Relaxed point defects in B4AsP3 (Pmn21)

Each is one defect in a periodic cell, named by the atoms that it adds and removes. Nearby atoms may have rearranged, and its site needn't be the most stable one. Unless it was free, the lattice is the bulk crystal's, which may come from another functional.

One interstitial H atom (As8B32HP24, charge +1), loosely relaxed in r2SCAN:
65
Lattice="6.4662 5.5994 -5.3644 6.4662 -5.5994 -5.3644 -6.4662 5.5994 -5.3644" pbc="T T T"
As 6.47 4.679 -14.108
B 4.796 3.702 -13.394
B 8.144 3.702 -13.385
As 3.21 0.933 -11.392
P 6.454 0.947 -11.411
As 9.676 0.922 -11.424
P 1.6 3.742 -11.443
P 4.844 3.719 -11.417
P 8.071 3.718 -11.409
As 3.222 6.52 -11.42
P 1.608 9.313 -11.411
B 1.503 1.923 -10.759
B 6.456 4.683 -10.818
B 4.895 1.893 -10.716
B 8.007 1.893 -10.711
B 3.223 4.581 -10.718
B 1.552 7.491 -10.709
P 1.357 2.027 -8.821
P 3.287 -1.047 -8.724
P 9.697 -0.967 -8.738
As 6.468 -0.935 -8.739
P -1.686 1.875 -8.739
P 4.878 1.881 -8.741
P 8.074 1.867 -8.733
P 3.23 4.641 -8.741
As -0.029 4.67 -8.747
As 6.463 4.654 -8.739
P -1.621 7.472 -8.724
P 1.609 7.473 -8.733
H 2.288 0.887 -8.548
B 9.667 0.896 -8.131
B 3.222 6.506 -8.134
B 4.829 -1.954 -8.02
B 8.139 -1.901 -8.048
B 3.463 0.762 -8.035
B -0.087 1.024 -8.025
B 6.473 1.006 -8.023
B -1.695 3.695 -8.027
B 1.681 3.72 -8.012
B 4.78 3.699 -8.026
B 8.133 3.689 -8.025
B -0.003 6.611 -8.02
P 6.431 -4.658 -6.071
P -0.02 0.958 -6.051
P -1.624 3.719 -6.052
P 4.845 -1.895 -6.046
As 3.245 0.904 -6.014
P 6.459 0.959 -6.045
P 1.607 3.718 -6.043
P 4.841 3.719 -6.048
B 6.453 -0.912 -5.46
B -0.01 4.678 -5.451
B 6.46 4.681 -5.453
B 4.879 -3.716 -5.352
B 1.549 1.888 -5.365
B 3.226 -1.032 -5.329
B -1.574 1.894 -5.349
B 4.908 1.898 -5.336
B -3.238 4.581 -5.339
B 3.226 4.584 -5.349
P 3.219 -0.962 -3.355
P -1.619 1.842 -3.373
P 1.608 1.867 -3.375
B 3.219 0.914 -2.757
B -0.008 0.988 -2.677

One interstitial H atom (As8B32HP24, charge -1), loosely relaxed in r2SCAN:
65
Lattice="6.4662 5.5994 -5.3644 6.4662 -5.5994 -5.3644 -6.4662 5.5994 -5.3644" pbc="T T T"
As 6.484 4.655 -14.096
B 4.807 3.688 -13.397
B 8.162 3.691 -13.397
As 3.248 0.916 -11.414
As 9.714 0.92 -11.417
P 6.467 0.989 -11.423
P 1.625 3.717 -11.4
P 4.856 3.717 -11.414
P 8.109 3.719 -11.416
As 3.21 6.515 -11.421
P 1.626 9.306 -11.418
B 6.482 4.668 -10.813
B 1.567 1.886 -10.704
B 4.911 1.907 -10.713
B 8.041 1.899 -10.718
B 3.242 4.58 -10.705
B 1.562 7.482 -10.715
P 3.256 -0.972 -8.736
P 9.713 -0.972 -8.73
As 6.484 -0.93 -8.743
P -1.6 1.863 -8.731
P 1.643 1.857 -8.719
P 4.862 1.863 -8.735
P 8.1 1.867 -8.738
P 3.246 4.632 -8.726
As 0.015 4.664 -8.733
As 6.481 4.652 -8.731
P -1.602 7.464 -8.745
P 1.634 7.465 -8.736
B 3.275 0.884 -8.134
B 9.709 0.899 -8.137
B 3.247 6.504 -8.132
B 4.813 -1.912 -8.036
B 8.157 -1.902 -8.005
B 0.018 0.998 -8.025
B 6.483 1.013 -8.024
B -1.662 3.691 -8.033
B 1.69 3.689 -8.024
B 4.802 3.685 -8.029
B 8.163 3.688 -8.035
B 0.013 6.617 -8.034
P 4.873 -1.898 -6.052
As 3.251 0.915 -6.062
P 6.477 0.956 -6.051
P -1.606 3.716 -6.055
P 6.476 -4.667 -6.032
P -0.039 0.931 -6.048
P 4.863 3.7 -6.048
P 1.61 3.766 -6.05
B -0.002 4.74 -5.463
B 3.268 -1.028 -5.36
B 6.479 -0.918 -5.449
B -1.592 1.877 -5.356
B 4.928 1.876 -5.362
B 6.478 4.661 -5.448
B 4.929 -3.717 -5.344
B -3.223 4.572 -5.35
B 3.249 4.577 -5.345
B 1.189 2.112 -5.152
H 0.181 2.688 -4.574
P 3.253 -0.968 -3.379
P -1.596 1.86 -3.381
P 1.635 1.86 -3.316
B 3.262 0.897 -2.77
B 0.013 0.99 -2.636

One interstitial H atom (As20B80HP60, atomic moments summing to 0.5 μB), relaxed in r2SCAN:
161
Lattice="12.9324 0 0 6.4662 -5.5994 -10.7288 6.4662 11.1987 -5.3644" pbc="T T T"
P 17.804 1.836 -14.086
P 11.319 1.876 -14.086
P 14.56 1.876 -14.081
P 21.027 1.867 -14.087
P 16.238 4.565 -14.067
P 22.637 4.64 -14.084
As 12.95 4.684 -14.096
As 19.417 4.66 -14.089
B 16.173 0.907 -13.486
B 22.639 0.912 -13.489
B 22.604 6.51 -13.489
B 12.938 1.01 -13.382
B 19.414 0.989 -13.387
B 17.772 3.638 -13.382
B 11.272 3.708 -13.391
B 14.628 3.709 -13.38
B 21.085 3.693 -13.388
B 16.468 6.331 -13.382
B 12.84 6.619 -13.386
B 19.449 6.606 -13.376
P 11.316 -1.88 -11.396
P 14.539 -1.875 -11.401
P 17.777 -1.873 -11.403
P 8.063 -1.847 -11.434
As 9.7 0.927 -11.409
As 16.164 0.93 -11.405
P 12.932 0.959 -11.399
P 19.397 0.963 -11.404
P 11.324 3.727 -11.406
P 14.553 3.729 -11.399
P 17.797 3.713 -11.399
P 21.018 3.724 -11.404
As 16.211 6.501 -11.38
As 22.632 6.529 -11.41
P 12.928 6.565 -11.41
P 19.415 6.557 -11.394
B 7.955 -3.662 -10.756
B 12.928 -0.914 -10.803
B 19.387 -0.898 -10.811
B 12.937 4.69 -10.813
B 19.407 4.683 -10.804
B 11.375 -3.711 -10.69
B 14.485 -3.704 -10.703
B 17.814 -3.705 -10.71
B 9.693 -1.016 -10.706
B 16.159 -1.009 -10.7
B 11.373 1.897 -10.706
B 14.491 1.899 -10.703
B 17.84 1.895 -10.7
B 20.96 1.896 -10.706
B 9.704 4.59 -10.703
B 16.179 4.574 -10.682
B 11.374 7.499 -10.704
B 14.505 7.49 -10.739
B 17.858 7.493 -10.684
B 20.967 7.498 -10.696
P 7.681 -3.483 -8.868
P 11.387 -3.748 -8.707
P 14.562 -3.728 -8.719
P 17.715 -3.726 -8.725
P 9.69 -0.969 -8.724
P 16.153 -0.951 -8.716
As 6.425 -0.87 -8.729
As 12.923 -0.933 -8.723
P 8.08 1.878 -8.722
P 11.306 1.874 -8.722
P 14.547 1.875 -8.719
P 17.766 1.89 -8.717
P 9.7 4.644 -8.72
P 16.166 4.639 -8.708
As 12.932 4.672 -8.732
As 19.399 4.671 -8.725
P 8.091 7.474 -8.714
P 11.313 7.475 -8.722
P 14.557 7.472 -8.738
P 17.788 7.473 -8.71
H 8.973 -4.341 -8.466
B 9.694 0.907 -8.127
B 16.158 0.919 -8.12
B 9.703 6.514 -8.12
B 16.167 6.513 -8.127
B 11.25 -1.917 -8.017
B 14.6 -1.898 -8.02
B 17.706 -1.89 -8.021
B 8.092 -1.824 -8.023
B 12.926 1.009 -8.018
B 6.444 1.052 -8.012
B 8.142 3.705 -8.023
B 11.258 3.704 -8.026
B 14.603 3.703 -8.02
B 17.722 3.71 -8.017
B 12.936 6.611 -8.028
B 19.406 6.609 -8.012
B 8.142 9.303 -8.015
B 11.261 9.302 -8.021
B 14.604 9.299 -8.03
B 17.726 9.302 -8.021
P 4.846 -1.87 -6.036
P 8.07 -1.871 -6.047
P 11.317 -1.882 -6.035
P 14.543 -1.873 -6.035
As 9.695 0.926 -6.048
As 16.16 0.93 -6.04
P 6.459 0.965 -6.034
P 12.929 0.958 -6.035
P 8.079 3.725 -6.039
P 11.318 3.726 -6.043
P 14.544 3.725 -6.038
P 17.785 3.725 -6.035
As 9.701 6.527 -6.041
As 16.167 6.528 -6.047
P 6.47 6.556 -6.032
P 12.937 6.556 -6.044
P 8.085 9.328 -6.03
P 11.325 9.323 -6.038
P 14.548 9.32 -6.043
P 17.789 9.326 -6.038
B 6.462 -0.911 -5.441
B 12.929 -0.916 -5.441
B 6.467 4.685 -5.438
B 12.932 4.686 -5.446
B 6.47 10.292 -5.444
B 12.939 10.281 -5.441
B 9.696 -1.014 -5.343
B 16.162 -1.007 -5.329
B 4.9 1.896 -5.331
B 8.023 1.896 -5.341
B 11.367 1.897 -5.346
B 14.49 1.896 -5.337
B 9.699 4.587 -5.336
B 16.168 4.589 -5.338
B 8.029 7.497 -5.336
B 11.38 7.489 -5.342
B 14.497 7.492 -5.342
B 17.842 7.495 -5.341
B 9.712 10.182 -5.32
B 16.167 10.185 -5.338
P 9.697 -0.962 -3.358
As 6.464 -0.928 -3.363
As 12.932 -0.931 -3.364
P 8.08 1.871 -3.358
P 11.301 1.873 -3.365
P 14.549 1.872 -3.352
P 9.698 4.636 -3.353
P 16.17 4.64 -3.357
As 6.467 4.668 -3.359
As 12.934 4.663 -3.37
P 3.234 -0.956 -3.342
P 4.839 1.871 -3.345
B 9.691 0.91 -2.764
B 3.225 0.913 -2.733
B 6.462 1.008 -2.653
B 12.917 1.008 -2.672
B 4.793 3.7 -2.653
B 8.138 3.698 -2.656
B 11.258 3.7 -2.66
B 14.605 3.708 -2.676
As 9.683 0.925 -0.686
P 6.461 0.953 -0.671
P 12.896 0.959 -0.701
As 3.213 0.937 -0.632
